Relaxed structures from a DFT study of Sn on Ga's site at the threading edge (a-type) dislocation in GaN (P63mc)

They can include metastable forms and reference structures, such as a clean host or a free molecule. Learned potentials proposed many of the starting structures, and made any amorphous part.

The defect in the dipole's cell (Ga339N340Sn, charge +1), relaxed in r2SCAN:
680
Lattice="27.1054 0 -0.0001 1.511 27.6512 -0.0001 0 0 10.3674" pbc="T T T"
Ga 26.25 1.753 -0.001
Ga 2.557 1.933 -0.001
Ga 9.425 1.946 -0.001
Ga 4.123 4.732 0
Ga 7.866 4.751 0.001
Ga 17.963 9.786 0.004
Ga 21.074 9.755 0.005
Ga 24.177 9.829 0.004
Ga 14.903 9.939 0
Ga 27.202 10.038 0
Ga 11.891 10.13 -0.001
Ga 19.493 12.487 0.016
Ga 22.607 12.509 0.016
Ga 16.48 12.686 0.003
Ga 25.606 12.756 0.002
Ga 13.492 12.896 -0.001
Sn 21.038 15.255 0.018
Ga 17.986 15.433 0.011
Ga 24.087 15.477 0.011
Ga 15.052 15.669 0.001
Ga 27.008 15.772 0.001
Ga 12.069 15.867 0.001
Ga 2.906 15.976 0.001
Ga 9.044 16.017 0.001
Ga 5.972 16.058 0
Ga 19.623 18.153 0.008
Ga 22.44 18.169 0.009
Ga 16.722 18.425 0.006
Ga 25.339 18.486 0.006
Ga 13.696 18.61 0.002
Ga 1.276 18.688 0.003
Ga 4.38 18.799 0.001
Ga 7.507 18.818 0.001
Ga 10.622 18.75 0.002
Ga 18.84 21.137 0.004
Ga 23.219 21.159 0.003
Ga 2.656 21.491 -0.001
Ga 9.117 21.544 0
Ga 12.338 21.45 -0.001
Ga 5.892 21.559 -0.001
Ga 21.031 23.709 0.006
Ga 17.521 23.907 0.004
Ga 24.55 23.925 0.004
Ga 14.142 24.08 0
Ga 27.95 24.104 0
Ga 4.198 24.244 -0.001
Ga 10.807 24.228 -0.001
Ga 7.506 24.285 -0.001
Ga 15.937 26.665 0.001
Ga 26.142 26.669 0.001
Ga 2.444 26.843 0
Ga 12.552 26.839 0
Ga 5.835 26.993 -0.001
Ga 9.175 26.992 -0.001
N 5.212 7.796 1.95
N 17.977 9.813 1.948
N 21.077 9.778 1.947
N 24.171 9.855 1.946
N 14.906 9.955 1.947
N 11.878 10.147 1.944
N 27.211 10.053 1.942
N 3.035 10.377 1.923
N 8.943 10.42 1.923
N 5.988 10.651 1.899
N 19.526 12.562 1.946
N 22.573 12.583 1.945
N 16.503 12.706 1.943
N 25.581 12.775 1.941
N 13.509 12.918 1.944
N 1.436 13.069 1.936
N 10.533 13.138 1.937
N 4.438 13.295 1.928
N 7.526 13.316 1.929
N 18.05 15.427 1.939
N 24.019 15.469 1.938
N 15.082 15.688 1.944
N 26.975 15.785 1.941
N 12.086 15.883 1.942
N 2.887 15.992 1.938
N 9.057 16.034 1.94
N 5.97 16.071 1.939
N 19.575 18.108 1.919
N 22.486 18.125 1.919
N 16.693 18.442 1.942
N 25.364 18.498 1.94
N 13.684 18.623 1.944
N 1.285 18.697 1.943
N 4.383 18.803 1.944
N 7.51 18.823 1.945
N 10.623 18.759 1.945
N 18.587 21.159 1.933
N 23.466 21.179 1.932
N 15.492 21.301 1.949
N 26.579 21.343 1.948
N 19.521 1.531 1.963
N 16.191 1.588 1.964
N 22.858 1.574 1.964
N 12.817 1.746 1.964
N 26.251 1.725 1.963
N 2.56 1.909 1.967
N 9.421 1.925 1.967
N 5.995 2.086 1.974
N 17.881 4.278 1.959
N 21.164 4.263 1.959
N 24.473 4.333 1.96
N 14.585 4.371 1.96
N 0.731 4.493 1.962
N 11.242 4.535 1.963
N 4.168 4.706 1.971
N 7.818 4.726 1.973
N 19.524 7.008 1.954
N 22.733 7.029 1.954
N 16.322 7.073 1.954
N 25.956 7.142 1.954
N 13.12 7.213 1.955
N 2.093 7.36 1.951
N 9.892 7.414 1.952
N 6.781 7.808 1.951
N 21.037 15.293 2.04
N 12.316 21.449 1.952
N 2.678 21.484 1.951
N 9.114 21.538 1.953
N 5.898 21.552 1.952
N 21.031 23.641 1.981
N 17.512 23.888 1.969
N 24.558 23.903 1.968
N 14.137 24.063 1.961
N 27.955 24.081 1.96
N 4.198 24.223 1.96
N 10.809 24.211 1.96
N 7.507 24.268 1.96
N 19.35 26.462 1.969
N 22.714 26.462 1.969
N 15.939 26.638 1.965
N 26.141 26.637 1.965
N 2.443 26.813 1.963
N 12.554 26.814 1.964
N 5.831 26.967 1.966
N 9.18 26.967 1.966
Ga 19.915 19.95 2.503
Ga 22.143 19.966 2.502
Ga 17.849 0.676 2.59
Ga 21.192 0.674 2.59
Ga 14.469 0.829 2.592
Ga 24.587 0.825 2.592
Ga 0.89 1 2.593
Ga 11.083 1.004 2.593
Ga 4.309 1.17 2.591
Ga 7.68 1.172 2.591
Ga 16.215 3.437 2.591
Ga 19.519 3.379 2.591
Ga 22.831 3.42 2.591
Ga 12.879 3.587 2.592
Ga 26.188 3.563 2.592
Ga 2.485 3.749 2.596
Ga 9.497 3.768 2.596
Ga 5.996 3.965 2.597
Ga 17.906 6.118 2.592
Ga 21.135 6.102 2.592
Ga 14.682 6.214 2.591
Ga 24.376 6.171 2.592
Ga 0.532 6.328 2.591
Ga 11.447 6.376 2.59
Ga 3.821 6.529 2.591
Ga 8.174 6.552 2.593
Ga 19.518 8.841 2.597
Ga 16.396 8.91 2.596
Ga 22.652 8.86 2.597
Ga 25.763 8.973 2.596
Ga 13.32 9.055 2.595
Ga 1.704 9.183 2.596
Ga 10.289 9.246 2.595
Ga 4.612 9.552 2.588
Ga 7.378 9.57 2.588
Ga 17.968 11.637 2.599
Ga 21.057 11.597 2.602
Ga 24.143 11.678 2.598
Ga 14.938 11.796 2.594
Ga 27.159 11.892 2.592
Ga 11.942 11.997 2.591
Ga 3.011 12.196 2.59
Ga 8.972 12.24 2.59
Ga 5.989 12.406 2.59
Ga 19.475 14.356 2.643
Ga 22.613 14.377 2.643
Ga 16.484 14.536 2.595
Ga 25.598 14.603 2.593
Ga 13.516 14.765 2.591
Ga 1.446 14.898 2.591
Ga 10.526 14.97 2.591
Ga 4.45 15.098 2.593
Ga 7.507 15.12 2.592
Ga 21.037 17.133 2.63
Ga 18.05 17.253 2.593
Ga 24.022 17.294 2.593
Ga 15.124 17.536 2.593
Ga 26.943 17.622 2.594
Ga 12.112 17.721 2.591
Ga 2.865 17.815 2.592
Ga 5.953 17.892 2.592
Ga 9.051 17.858 2.592
Ga 16.979 20.269 2.59
Ga 25.085 20.319 2.59
Ga 1.119 20.522 2.587
Ga 13.856 20.457 2.587
Ga 4.308 20.631 2.588
Ga 10.69 20.59 2.588
Ga 7.504 20.652 2.589
Ga 19.157 22.925 2.594
Ga 22.908 22.943 2.593
Ga 15.76 23.124 2.585
Ga 26.319 23.161 2.586
Ga 2.563 23.314 2.588
Ga 12.432 23.281 2.587
Ga 5.865 23.385 2.589
Ga 9.144 23.373 2.589
Ga 21.031 25.551 2.588
Ga 17.597 25.725 2.591
Ga 24.474 25.736 2.591
Ga 14.204 25.898 2.591
Ga 27.887 25.914 2.591
Ga 4.168 26.063 2.59
Ga 7.506 26.111 2.59
Ga 10.836 26.053 2.59
N 17.911 6.126 4.545
N 21.128 6.112 4.545
N 14.708 6.215 4.544
N 24.349 6.18 4.544
N 0.449 6.322 4.54
N 11.533 6.364 4.541
N 3.562 6.489 4.52
N 8.437 6.51 4.521
N 19.516 8.841 4.54
N 16.401 8.904 4.538
N 22.644 8.861 4.54
N 13.34 9.041 4.536
N 25.744 8.966 4.535
N 1.663 9.166 4.53
N 10.332 9.223 4.532
N 4.54 9.538 4.5
N 7.454 9.555 4.501
N 17.965 11.628 4.535
N 21.057 11.591 4.537
N 24.143 11.67 4.534
N 14.937 11.782 4.535
N 27.159 11.88 4.532
N 11.941 11.978 4.535
N 3.005 12.192 4.521
N 8.979 12.235 4.523
N 5.99 12.371 4.51
N 16.49 14.527 4.532
N 25.593 14.597 4.53
N 13.514 14.747 4.535
N 1.447 14.888 4.53
N 10.521 14.958 4.532
N 4.454 15.082 4.526
N 7.5 15.103 4.527
N 21.038 17.02 4.531
N 18.084 17.248 4.52
N 23.991 17.291 4.519
N 15.148 17.519 4.538
N 26.921 17.611 4.535
N 12.12 17.709 4.538
N 2.856 17.806 4.535
N 9.049 17.848 4.536
N 5.949 17.885 4.535
N 20.245 19.864 4.548
N 21.815 19.875 4.547
N 17.134 20.251 4.547
N 24.934 20.304 4.545
N 13.906 20.451 4.547
N 28.177 20.521 4.546
N 4.293 20.634 4.544
N 10.704 20.59 4.545
N 7.502 20.655 4.544
N 17.846 0.698 4.558
N 21.196 0.699 4.558
N 14.47 0.852 4.555
N 24.585 0.853 4.555
N 0.887 1.029 4.557
N 11.085 1.028 4.557
N 4.313 1.203 4.562
N 7.676 1.203 4.562
N 19.519 3.396 4.552
N 22.829 3.442 4.552
N 16.217 3.454 4.552
N 12.888 3.603 4.552
N 26.178 3.584 4.552
N 2.471 3.764 4.56
N 9.512 3.779 4.561
N 5.995 4.026 4.573
N 19.495 14.346 4.559
N 22.593 14.367 4.559
N 19.207 22.943 4.565
N 22.86 22.962 4.564
N 15.783 23.13 4.555
N 26.297 23.171 4.554
N 2.554 23.33 4.551
N 12.44 23.293 4.552
N 5.862 23.4 4.55
N 9.145 23.386 4.551
N 21.031 25.58 4.565
N 17.603 25.743 4.558
N 24.468 25.758 4.558
N 14.207 25.919 4.556
N 27.882 25.94 4.555
N 4.17 26.09 4.556
N 7.505 26.133 4.555
N 10.834 26.076 4.556
Ga 4.886 7.712 5.084
Ga 7.112 7.73 5.086
Ga 16.187 1.613 5.182
Ga 19.52 1.553 5.182
Ga 22.861 1.602 5.182
Ga 12.817 1.769 5.183
Ga 26.249 1.753 5.183
Ga 2.557 1.933 5.183
Ga 9.426 1.946 5.183
Ga 5.996 2.12 5.18
Ga 17.88 4.29 5.181
Ga 21.162 4.277 5.181
Ga 24.467 4.35 5.179
Ga 14.59 4.383 5.179
Ga 0.713 4.506 5.177
Ga 11.261 4.544 5.177
Ga 4.123 4.732 5.184
Ga 7.866 4.752 5.184
Ga 19.521 7.007 5.182
Ga 22.721 7.028 5.182
Ga 16.331 7.07 5.181
Ga 25.914 7.14 5.179
Ga 13.164 7.208 5.178
Ga 1.948 7.349 5.178
Ga 10.041 7.401 5.179
Ga 17.969 9.798 5.186
Ga 21.074 9.762 5.188
Ga 24.17 9.841 5.186
Ga 14.906 9.942 5.184
Ga 27.199 10.041 5.184
Ga 11.893 10.13 5.183
Ga 3.015 10.374 5.178
Ga 8.968 10.416 5.178
Ga 5.991 10.574 5.166
Ga 19.515 12.525 5.193
Ga 22.584 12.547 5.194
Ga 16.49 12.691 5.186
Ga 25.595 12.762 5.185
Ga 13.496 12.897 5.183
Ga 1.449 13.056 5.181
Ga 10.524 13.125 5.182
Ga 4.454 13.266 5.181
Ga 7.514 13.287 5.181
Ga 21.038 15.257 5.202
Ga 18.036 15.432 5.191
Ga 24.036 15.476 5.191
Ga 15.07 15.668 5.184
Ga 26.99 15.77 5.183
Ga 12.075 15.866 5.184
Ga 2.9 15.975 5.184
Ga 9.045 16.017 5.184
Ga 5.97 16.057 5.183
Ga 19.637 18.112 5.188
Ga 22.427 18.129 5.189
Ga 16.727 18.423 5.19
Ga 25.334 18.484 5.19
Ga 13.697 18.61 5.186
Ga 1.274 18.687 5.186
Ga 10.622 18.749 5.186
Ga 4.379 18.798 5.185
Ga 7.507 18.817 5.185
Ga 18.844 21.124 5.186
Ga 23.215 21.146 5.185
Ga 15.572 21.292 5.182
Ga 26.502 21.338 5.182
Ga 2.655 21.491 5.183
Ga 9.117 21.543 5.183
Ga 12.338 21.45 5.183
Ga 5.892 21.559 5.183
Ga 21.031 23.706 5.19
Ga 17.523 23.903 5.187
Ga 24.548 23.922 5.188
Ga 14.142 24.08 5.183
Ga 27.95 24.103 5.183
Ga 4.198 24.244 5.183
Ga 10.808 24.228 5.183
Ga 7.506 24.285 5.183
Ga 19.344 26.496 5.182
Ga 22.72 26.497 5.182
Ga 15.938 26.664 5.185
Ga 26.142 26.668 5.185
Ga 2.444 26.842 5.184
Ga 12.552 26.839 5.184
Ga 5.835 26.993 5.183
Ga 9.175 26.992 5.183
N 19.521 1.531 7.147
N 16.191 1.588 7.148
N 22.858 1.574 7.148
N 12.817 1.746 7.147
N 26.251 1.725 7.147
N 17.881 4.277 7.142
N 21.164 4.263 7.142
N 24.473 4.333 7.143
N 14.585 4.37 7.144
N 0.731 4.493 7.146
N 11.241 4.535 7.147
N 19.524 7.006 7.138
N 22.734 7.027 7.138
N 16.321 7.071 7.137
N 25.956 7.14 7.137
N 13.12 7.213 7.139
N 2.093 7.359 7.135
N 9.892 7.414 7.136
N 5.212 7.796 7.133
N 6.781 7.807 7.134
N 17.975 9.81 7.13
N 21.077 9.775 7.133
N 24.172 9.852 7.129
N 14.905 9.955 7.131
N 11.877 10.147 7.128
N 27.211 10.053 7.126
N 3.035 10.376 7.106
N 8.943 10.42 7.107
N 5.988 10.651 7.083
N 19.523 12.545 7.127
N 22.576 12.566 7.126
N 16.502 12.706 7.127
N 25.583 12.775 7.125
N 13.508 12.918 7.128
N 1.437 13.068 7.12
N 10.532 13.138 7.121
N 4.438 13.295 7.112
N 7.526 13.316 7.112
N 21.037 15.289 7.141
N 18.035 15.435 7.122
N 24.035 15.478 7.121
N 15.077 15.688 7.127
N 26.98 15.785 7.124
N 12.084 15.883 7.125
N 2.889 15.993 7.121
N 9.057 16.034 7.123
N 5.971 16.071 7.122
N 19.563 18.12 7.1
N 22.498 18.137 7.099
N 16.69 18.443 7.128
N 25.367 18.499 7.127
N 13.683 18.624 7.128
N 1.287 18.698 7.126
N 4.384 18.803 7.128
N 7.51 18.823 7.129
N 10.622 18.759 7.129
N 18.587 21.16 7.116
N 23.466 21.181 7.115
N 15.492 21.302 7.133
N 26.579 21.343 7.132
N 12.316 21.449 7.135
N 2.678 21.485 7.135
N 9.114 21.538 7.136
N 5.898 21.552 7.136
N 14.137 24.063 7.144
N 27.955 24.082 7.144
N 4.198 24.223 7.144
N 10.809 24.211 7.144
N 7.507 24.268 7.144
N 15.939 26.638 7.149
N 26.141 26.637 7.148
N 2.443 26.813 7.147
N 12.554 26.814 7.147
N 5.831 26.967 7.15
N 9.18 26.967 7.15
N 2.56 1.908 7.15
N 9.421 1.925 7.151
N 5.995 2.086 7.157
N 4.168 4.706 7.155
N 7.818 4.726 7.156
N 21.031 23.642 7.165
N 17.512 23.889 7.152
N 24.558 23.903 7.151
N 19.35 26.462 7.153
N 22.714 26.462 7.153
Ga 19.483 14.359 7.734
Ga 22.604 14.38 7.734
Ga 21.036 17.115 7.72
Ga 19.915 19.952 7.68
Ga 22.142 19.968 7.679
Ga 17.849 0.676 7.774
Ga 21.192 0.674 7.774
Ga 14.469 0.829 7.775
Ga 24.587 0.825 7.775
Ga 0.89 1 7.777
Ga 11.083 1.004 7.777
Ga 4.309 1.17 7.775
Ga 7.68 1.172 7.774
Ga 16.215 3.437 7.774
Ga 19.519 3.379 7.775
Ga 22.831 3.42 7.774
Ga 12.878 3.587 7.775
Ga 26.188 3.563 7.775
Ga 2.485 3.749 7.78
Ga 9.497 3.768 7.78
Ga 5.996 3.965 7.781
Ga 17.906 6.118 7.776
Ga 21.135 6.102 7.776
Ga 14.682 6.213 7.774
Ga 24.376 6.171 7.775
Ga 0.533 6.327 7.774
Ga 11.447 6.376 7.774
Ga 3.821 6.529 7.775
Ga 8.174 6.552 7.776
Ga 19.517 8.839 7.778
Ga 16.395 8.908 7.778
Ga 22.653 8.859 7.779
Ga 25.764 8.972 7.778
Ga 13.319 9.055 7.778
Ga 1.705 9.183 7.779
Ga 10.289 9.245 7.779
Ga 4.612 9.552 7.772
Ga 7.378 9.569 7.771
Ga 17.966 11.634 7.778
Ga 21.057 11.594 7.782
Ga 24.145 11.675 7.777
Ga 14.937 11.795 7.776
Ga 27.16 11.892 7.774
Ga 11.941 11.996 7.775
Ga 3.012 12.196 7.774
Ga 8.971 12.24 7.774
Ga 5.989 12.406 7.773
Ga 16.48 14.537 7.774
Ga 25.602 14.604 7.772
Ga 13.513 14.765 7.773
Ga 1.449 14.898 7.773
Ga 10.525 14.97 7.774
Ga 4.451 15.098 7.776
Ga 7.507 15.12 7.776
Ga 18.049 17.255 7.777
Ga 24.023 17.296 7.777
Ga 15.122 17.535 7.774
Ga 26.946 17.622 7.775
Ga 12.11 17.721 7.774
Ga 2.866 17.815 7.775
Ga 5.954 17.892 7.775
Ga 9.051 17.858 7.775
Ga 16.98 20.27 7.772
Ga 25.084 20.32 7.771
Ga 1.119 20.522 7.77
Ga 13.856 20.457 7.77
Ga 4.309 20.631 7.772
Ga 10.69 20.59 7.772
Ga 7.504 20.652 7.773
Ga 19.157 22.926 7.775
Ga 22.908 22.944 7.775
Ga 15.76 23.125 7.768
Ga 26.319 23.162 7.769
Ga 2.563 23.314 7.771
Ga 12.432 23.281 7.771
Ga 5.865 23.386 7.773
Ga 9.144 23.373 7.773
Ga 21.031 25.551 7.772
Ga 17.597 25.725 7.774
Ga 24.474 25.737 7.774
Ga 14.204 25.899 7.774
Ga 27.887 25.914 7.774
Ga 4.168 26.063 7.774
Ga 7.506 26.111 7.774
Ga 10.836 26.053 7.774
N 17.846 0.699 9.741
N 21.196 0.699 9.741
N 14.47 0.852 9.739
N 24.585 0.854 9.739
N 0.887 1.029 9.741
N 11.085 1.028 9.741
N 4.313 1.203 9.745
N 7.675 1.203 9.745
N 19.519 3.396 9.736
N 22.829 3.442 9.735
N 16.216 3.454 9.736
N 12.887 3.602 9.736
N 26.178 3.584 9.736
N 2.471 3.764 9.743
N 9.512 3.779 9.744
N 17.911 6.125 9.729
N 21.128 6.112 9.729
N 14.707 6.214 9.727
N 24.35 6.179 9.727
N 0.451 6.32 9.723
N 11.533 6.364 9.724
N 3.563 6.488 9.704
N 8.438 6.509 9.705
N 19.515 8.84 9.723
N 16.396 8.899 9.721
N 22.645 8.859 9.723
N 13.338 9.04 9.72
N 25.749 8.961 9.718
N 1.666 9.164 9.714
N 10.332 9.223 9.715
N 4.541 9.537 9.683
N 7.454 9.555 9.684
N 17.95 11.614 9.718
N 21.057 11.594 9.725
N 24.159 11.656 9.717
N 14.93 11.779 9.718
N 27.166 11.877 9.715
N 11.938 11.977 9.718
N 3.008 12.191 9.705
N 8.978 12.234 9.706
N 5.99 12.37 9.694
N 19.412 14.303 9.684
N 22.676 14.325 9.683
N 16.466 14.521 9.714
N 25.618 14.591 9.712
N 13.504 14.745 9.718
N 1.457 14.887 9.712
N 10.518 14.958 9.715
N 4.458 15.082 9.71
N 7.5 15.103 9.71
N 21.038 17.105 9.65
N 18.089 17.246 9.71
N 23.986 17.289 9.71
N 15.147 17.517 9.721
N 26.923 17.61 9.718
N 12.119 17.709 9.722
N 2.857 17.806 9.719
N 9.049 17.848 9.72
N 5.949 17.886 9.719
N 20.246 19.886 9.732
N 21.815 19.897 9.731
N 17.137 20.251 9.73
N 24.932 20.304 9.729
N 13.906 20.451 9.73
N 28.176 20.521 9.729
N 4.293 20.635 9.728
N 10.704 20.59 9.729
N 7.502 20.655 9.728
N 19.205 22.95 9.747
N 22.862 22.969 9.746
N 15.784 23.13 9.739
N 26.297 23.172 9.738
N 2.554 23.33 9.735
N 12.44 23.293 9.736
N 5.862 23.4 9.734
N 9.145 23.386 9.734
N 21.031 25.582 9.749
N 17.602 25.745 9.742
N 24.468 25.761 9.741
N 14.207 25.919 9.739
N 27.882 25.94 9.739
N 4.17 26.09 9.74
N 7.505 26.133 9.739
N 10.833 26.076 9.74
N 5.995 4.025 9.757
Ga 4.886 7.712 10.268
Ga 7.112 7.729 10.269
Ga 5.991 10.574 10.349
Ga 16.187 1.613 10.366
Ga 19.52 1.553 10.365
Ga 22.861 1.602 10.366
Ga 12.817 1.769 10.366
Ga 5.996 2.12 10.364
Ga 17.88 4.289 10.364
Ga 21.162 4.276 10.365
Ga 24.467 4.349 10.363
Ga 14.589 4.382 10.363
Ga 0.714 4.505 10.361
Ga 11.261 4.544 10.361
Ga 19.521 7.005 10.366
Ga 22.721 7.026 10.366
Ga 16.329 7.067 10.365
Ga 25.916 7.136 10.363
Ga 13.163 7.207 10.362
Ga 1.949 7.348 10.362
Ga 10.041 7.4 10.362
Ga 3.017 10.373 10.361
Ga 8.968 10.416 10.361
Ga 1.454 13.055 10.365
Ga 10.523 13.125 10.366
Ga 4.456 13.266 10.364
Ga 7.514 13.287 10.365
Ga 15.572 21.293 10.366
Ga 26.503 21.339 10.366
Ga 19.344 26.497 10.366
Ga 22.72 26.498 10.366
